Relaxed structures: P-3m1 CaZn2P2(10-11) on P4mm BaTiO3(100)

2 cells of CaZn2P2(10-11) on 4 of BaTiO3(100), with [1-210] along [001]; the film is strained by +4.3% and +0.9% in the plane and −1.1% along its normal. The learned potential PET-MAD placed the film on the substrate, for up to three pairs of terminations. DFT then relaxed up to 6 Å on each side of the interface, with the rest of the substrate held and the rest of the film rigid, and the same atoms of each slab alone.

The interface (20 Ba, 16 Ca, 60 O, 32 P, 20 Ti and 32 Zn atoms), relaxed in r2SCAN+rVV10:
180
Lattice="0 4.0379 0 -15.9046 0 0 0 0 56" pbc="T T F"
Ba -15.895 0.02 7.014
Ba -11.919 0.02 7.014
Ba -7.943 0.02 7.014
Ba -3.966 0.02 7.014
O -13.924 1.968 6.969
O -9.947 1.968 6.969
O -5.971 1.968 6.969
O -1.995 1.968 6.969
O -11.937 1.98 8.88
O -7.961 1.98 8.88
O -3.985 1.98 8.88
O -0.009 1.98 8.88
Ti -13.901 2.074 8.862
Ti -9.925 2.074 8.862
Ti -5.949 2.074 8.862
Ti -1.972 2.074 8.862
O -13.919 3.969 8.872
O -9.942 3.969 8.872
O -5.966 3.969 8.872
O -1.99 3.969 8.872
Ba -15.901 0.014 10.919
Ba -11.925 0.014 10.919
Ba -7.949 0.014 10.919
Ba -3.973 0.014 10.919
O -13.919 1.972 10.909
O -9.943 1.972 10.909
O -5.966 1.972 10.909
O -1.99 1.972 10.909
O -11.928 1.974 12.88
O -7.952 1.974 12.88
O -3.976 1.974 12.88
O 0 1.974 12.88
Ti -13.917 2.087 12.88
Ti -9.94 2.087 12.88
Ti -5.964 2.087 12.88
Ti -1.988 2.087 12.88
O -13.917 3.953 12.88
O -9.94 3.953 12.88
O -5.964 3.953 12.88
O -1.988 3.953 12.88
Ba -11.928 0.013 14.868
Ba -7.952 0.013 14.868
Ba -3.976 0.013 14.868
Ba 0 0.013 14.868
O -13.917 1.974 14.868
O -9.94 1.974 14.868
O -5.964 1.974 14.868
O -1.988 1.974 14.868
O -11.928 1.974 16.856
O -7.952 1.974 16.856
O -3.976 1.974 16.856
O 0 1.974 16.856
Ti -13.917 2.087 16.856
Ti -9.94 2.087 16.856
Ti -5.964 2.087 16.856
Ti -1.988 2.087 16.856
O -13.917 3.953 16.856
O -9.94 3.953 16.856
O -5.964 3.953 16.856
O -1.988 3.953 16.856
Ba -11.928 0.013 18.844
Ba -7.952 0.013 18.844
Ba -3.976 0.013 18.844
Ba 0 0.013 18.844
O -13.917 1.974 18.844
O -9.94 1.974 18.844
O -5.964 1.974 18.844
O -1.988 1.974 18.844
O -11.899 1.937 20.832
O -15.875 1.964 20.846
O -3.951 2.002 20.824
Ti -13.958 2.062 20.827
Ti -9.977 2.06 20.812
Ti -6.004 2.122 20.826
Ti -2.027 2.126 20.811
O -13.91 3.912 20.835
O -9.924 3.903 20.838
O -5.967 3.981 20.824
O -1.972 3.978 20.819
O -7.92 1.969 20.857
Ba -0.002 0.018 22.826
Ba -4.012 0.099 22.793
O -9.948 1.831 22.816
O -13.875 1.866 22.844
O -5.902 2.108 22.846
O -1.983 2.078 22.804
Ba -11.968 3.952 22.802
Ba -7.947 4.024 22.849
O -2.078 0.091 24.675
Ti -9.993 1.916 24.738
Ti -2.019 2.3 24.734
O -15.879 1.885 24.79
Ti -14.018 1.952 24.841
Ti -6.062 2.032 24.835
O -7.898 2.063 24.756
O -10.059 3.737 24.75
O -5.806 0.228 24.86
O -13.782 3.745 24.866
O -11.865 1.772 25.002
O -3.87 2.15 25.016
Ca -3.901 0.265 26.454
Ca -11.884 3.745 26.458
Zn -0.355 0.917 26.857
Zn -8.312 3.135 26.908
P -9.494 1.165 27.268
P -1.526 2.886 27.314
P -13.969 1.335 27.467
P -6.017 2.697 27.458
Zn -7.072 0.821 28.324
Zn -15.052 3.214 28.317
Zn -10.114 1.094 29.551
Zn -2.146 2.938 29.584
P -3.251 0.927 30.198
P -11.204 3.105 30.192
Ca -13.361 1.109 30.366
Ca -5.404 2.92 30.369
P -7.669 0.926 30.602
P -15.61 3.102 30.613
Zn -8.883 2.99 31.247
Zn -0.921 1.04 31.252
Zn -3.696 1.003 32.551
Zn -11.648 3.022 32.551
P -12.832 1.007 33.238
P -4.88 3.026 33.238
Ca -7.101 1.006 33.435
Ca -15.053 3.025 33.435
P -1.367 1.007 33.633
P -9.319 3.026 33.633
Zn -10.508 1.011 34.32
Zn -2.555 3.03 34.32
Zn -13.293 1.003 35.604
Zn -5.34 3.022 35.604
P -6.525 1.007 36.291
P -14.477 3.026 36.291
Ca -0.793 1.006 36.488
Ca -8.746 3.025 36.488
P -10.964 1.007 36.686
P -3.012 3.026 36.686
Zn -4.2 1.011 37.373
Zn -12.152 3.03 37.373
Zn -6.985 1.003 38.656
Zn -14.937 3.022 38.656
P -0.217 1.007 39.343
P -8.169 3.026 39.343
Ca -10.39 1.006 39.54
Ca -2.438 3.025 39.54
P -4.656 1.007 39.739
P -12.609 3.026 39.739
Zn -13.797 1.011 40.425
Zn -5.845 3.03 40.425
Zn -0.677 1.003 41.709
Zn -8.63 3.022 41.709
P -9.814 1.007 42.396
P -1.862 3.026 42.396
Ca -4.083 1.006 42.593
Ca -12.035 3.025 42.593
P -14.253 1.007 42.791
P -6.301 3.026 42.791
Zn -7.489 1.011 43.477
Zn -15.442 3.03 43.477
Zn -10.275 1.003 44.761
Zn -2.322 3.022 44.761
P -3.528 1.003 45.407
P -11.48 3.022 45.407
Ca -13.696 1.004 45.634
Ca -5.744 3.023 45.634
P -7.972 1.006 45.84
P -0.02 3.025 45.84
Zn -1.24 1.006 46.536
Zn -9.192 3.026 46.536
Zn -4.204 1.005 47.692
Zn -12.157 3.024 47.692
P -13.179 1.003 48.569
P -5.226 3.022 48.569
Ca -7.437 1.003 48.671
Ca -15.389 3.022 48.671
P -1.667 1.006 48.925
P -9.619 3.025 48.925
Zn -10.842 1.006 49.032
Zn -2.89 3.025 49.032

The strained slab of P-3m1 CaZn2P2(10-11) alone (16 Ca, 32 P and 32 Zn atoms), relaxed in r2SCAN+rVV10:
80
Lattice="0 4.0379 0 -15.9046 0 0 0 0 35.84" pbc="T T F"
Zn -0.338 1.005 6.909
Zn -8.29 3.024 6.91
P -9.512 1.005 7.003
P -1.56 3.024 7.002
Ca -3.72 1.005 7.255
Ca -11.673 3.024 7.255
P -13.898 1.005 7.361
P -5.946 3.023 7.361
Zn -6.947 1.005 8.228
Zn -14.899 3.024 8.228
Zn -9.94 1.005 9.389
Zn -1.988 3.023 9.388
P -3.184 1.004 10.091
P -11.137 3.023 10.091
Ca -13.356 1.004 10.298
Ca -5.404 3.023 10.298
P -7.639 1.005 10.513
P -15.591 3.024 10.513
Zn -0.866 1.005 11.179
Zn -8.818 3.024 11.179
Zn -3.684 1.001 12.456
Zn -11.636 3.02 12.456
P -12.82 1.006 13.144
P -4.868 3.025 13.144
Ca -7.089 1.004 13.34
Ca -15.041 3.023 13.34
P -1.355 1.006 13.539
P -9.307 3.025 13.539
Zn -10.496 1.01 14.225
Zn -2.543 3.029 14.225
Zn -13.281 1.001 15.509
Zn -5.329 3.02 15.509
P -6.513 1.006 16.196
P -14.465 3.025 16.196
Ca -0.782 1.004 16.393
Ca -8.734 3.023 16.393
P -10.952 1.006 16.591
P -3 3.025 16.591
Zn -4.188 1.01 17.277
Zn -12.14 3.029 17.277
Zn -6.973 1.001 18.561
Zn -14.926 3.02 18.561
P -0.205 1.006 19.248
P -8.158 3.025 19.248
Ca -10.379 1.004 19.445
Ca -2.426 3.023 19.445
P -4.644 1.006 19.644
P -12.597 3.025 19.644
Zn -13.785 1.01 20.33
Zn -5.833 3.029 20.33
Zn -0.666 1.001 21.614
Zn -8.618 3.02 21.614
P -9.802 1.006 22.301
P -1.85 3.025 22.301
Ca -4.071 1.004 22.498
Ca -12.023 3.023 22.498
P -14.242 1.006 22.696
P -6.289 3.025 22.696
Zn -7.478 1.01 23.383
Zn -15.43 3.029 23.383
Zn -10.263 1.001 24.667
Zn -2.31 3.02 24.667
P -3.516 1.002 25.312
P -11.468 3.021 25.312
Ca -13.684 1.003 25.539
Ca -5.732 3.022 25.539
P -7.96 1.004 25.745
P -0.008 3.023 25.745
Zn -1.228 1.005 26.442
Zn -9.18 3.024 26.442
Zn -4.192 1.003 27.597
Zn -12.145 3.022 27.597
P -13.167 1.002 28.474
P -5.214 3.021 28.474
Ca -7.425 1.002 28.576
Ca -15.377 3.02 28.576
P -1.655 1.004 28.83
P -9.607 3.023 28.83
Zn -10.83 1.004 28.937
Zn -2.878 3.023 28.937

The interface (20 Ba, 16 Ca, 60 O, 32 P, 20 Ti and 32 Zn atoms), relaxed in r2SCAN+rVV10:
180
Lattice="0 4.0379 0 -15.9046 0 0 0 0 56" pbc="T T F"
O -15.808 1.929 6.681
O -11.832 1.929 6.681
O -7.856 1.929 6.681
O -3.88 1.929 6.681
O -13.87 3.887 6.703
O -9.893 3.887 6.703
O -5.917 3.887 6.703
O -1.941 3.887 6.703
Ti -13.992 2.096 6.814
Ti -10.016 2.096 6.814
Ti -6.04 2.096 6.814
Ti -2.064 2.096 6.814
Ba -11.947 0.009 8.614
Ba -7.971 0.009 8.614
Ba -3.995 0.009 8.614
Ba -0.019 0.009 8.614
O -13.894 1.966 8.694
O -9.918 1.966 8.694
O -5.942 1.966 8.694
O -1.965 1.966 8.694
O -15.856 1.962 10.681
O -11.88 1.962 10.681
O -7.904 1.962 10.681
O -3.928 1.962 10.681
Ti -13.986 2.101 10.699
Ti -10.009 2.101 10.699
Ti -6.033 2.101 10.699
Ti -2.057 2.101 10.699
O -13.897 3.935 10.684
O -9.921 3.935 10.684
O -5.945 3.935 10.684
O -1.969 3.935 10.684
Ba -11.928 0.013 12.667
Ba -7.952 0.013 12.667
Ba -3.976 0.013 12.667
Ba 0 0.013 12.667
O -13.917 1.974 12.667
O -9.94 1.974 12.667
O -5.964 1.974 12.667
O -1.988 1.974 12.667
O -11.928 1.974 14.655
O -7.952 1.974 14.655
O -3.976 1.974 14.655
O 0 1.974 14.655
Ti -13.917 2.087 14.655
Ti -9.94 2.087 14.655
Ti -5.964 2.087 14.655
Ti -1.988 2.087 14.655
O -13.917 3.953 14.655
O -9.94 3.953 14.655
O -5.964 3.953 14.655
O -1.988 3.953 14.655
Ba -11.928 0.013 16.643
Ba -7.952 0.013 16.643
Ba -3.976 0.013 16.643
Ba 0 0.013 16.643
O -13.917 1.974 16.643
O -9.94 1.974 16.643
O -5.964 1.974 16.643
O -1.988 1.974 16.643
O -11.928 1.974 18.631
O -7.952 1.974 18.631
O -3.976 1.974 18.631
O 0 1.974 18.631
Ti -13.917 2.087 18.631
Ti -9.94 2.087 18.631
Ti -5.964 2.087 18.631
Ti -1.988 2.087 18.631
O -13.917 3.953 18.631
O -9.94 3.953 18.631
O -5.964 3.953 18.631
O -1.988 3.953 18.631
Ba -15.874 0.011 20.609
Ba -11.947 0.009 20.585
Ba -7.978 0.01 20.598
Ba -3.975 0.012 20.613
O -13.938 1.97 20.58
O -9.914 1.967 20.569
O -5.949 1.979 20.648
O -1.992 1.978 20.644
O -11.928 1.981 22.574
O -7.896 1.977 22.624
O -3.969 1.982 22.626
Ti -9.99 2.067 22.62
Ti -6.005 2.081 22.624
Ti -1.96 2.085 22.62
O -13.93 3.963 22.627
O -9.949 3.971 22.571
O -1.957 3.96 22.645
O -0.025 1.97 22.652
Ti -13.929 2.076 22.675
O -5.98 3.96 22.659
Ba -3.978 0.002 24.408
O -9.924 1.968 24.447
Ba -11.901 0.017 24.511
Ba -8.008 0.002 24.522
O -13.888 1.958 24.508
Ba -0.008 0.017 24.633
O -1.996 1.986 24.657
O -5.941 1.99 24.773
Zn -2.243 2.01 26.685
Ca -5.693 2.009 27.115
P -11.515 2.023 27.522
P -3.436 4.029 27.455
Zn -10.278 0.004 27.586
P -15.878 2.021 27.752
P -7.902 4.036 27.823
Ca -13.716 0.006 27.872
Zn -1.138 0 28.572
Zn -8.81 2.018 28.715
Zn -3.978 4.034 29.779
Zn -11.922 2.022 29.905
P -5.133 2.015 30.473
P -13.102 0.002 30.58
Ca -15.401 2.02 30.725
Ca -7.249 4.036 30.736
P -1.64 0 30.935
P -9.575 2.019 30.947
Zn -10.737 0 31.632
Zn -2.848 2.018 31.59
Zn -5.622 2.016 32.894
Zn -13.574 4.035 32.894
P -6.806 0.001 33.581
P -14.759 2.02 33.581
Ca -1.075 0 33.778
Ca -9.027 2.019 33.778
P -11.246 0.001 33.976
P -3.293 2.02 33.976
Zn -4.482 0.005 34.663
Zn -12.434 2.025 34.663
Zn -15.219 2.016 35.947
Zn -7.267 4.035 35.947
P -0.499 0.001 36.634
P -8.451 2.02 36.634
Ca -10.672 0 36.831
Ca -2.72 2.019 36.831
P -4.938 0.001 37.029
P -12.89 2.02 37.029
Zn -14.079 0.005 37.715
Zn -6.127 2.025 37.715
Zn -8.912 2.016 38.999
Zn -0.959 4.035 38.999
P -10.096 0.001 39.687
P -2.143 2.02 39.687
Ca -4.364 0 39.883
Ca -12.317 2.019 39.883
P -14.535 0.001 40.081
P -6.583 2.02 40.081
Zn -7.771 0.005 40.768
Zn -15.723 2.025 40.768
Zn -2.604 2.016 42.052
Zn -10.556 4.035 42.052
P -3.788 0.001 42.739
P -11.741 2.02 42.739
Ca -13.962 0 42.936
Ca -6.009 2.019 42.936
P -8.227 0.001 43.134
P -0.275 2.02 43.134
Zn -1.464 0.005 43.821
Zn -9.416 2.025 43.821
Zn -12.201 2.016 45.105
Zn -4.249 4.035 45.105
P -5.454 2.016 45.75
P -13.406 4.035 45.75
Ca -15.623 2.017 45.977
Ca -7.67 4.036 45.977
P -1.946 0 46.182
P -9.898 2.019 46.182
Zn -11.118 0.001 46.879
Zn -3.166 2.02 46.879
Zn -6.131 2.018 48.035
Zn -14.083 4.037 48.035
P -15.105 2.016 48.912
P -7.153 4.035 48.912
Ca -9.363 2.016 49.014
Ca -1.411 4.035 49.014
P -11.546 0 49.268
P -3.593 2.019 49.268
Zn -4.816 0 49.375
Zn -12.768 2.019 49.375
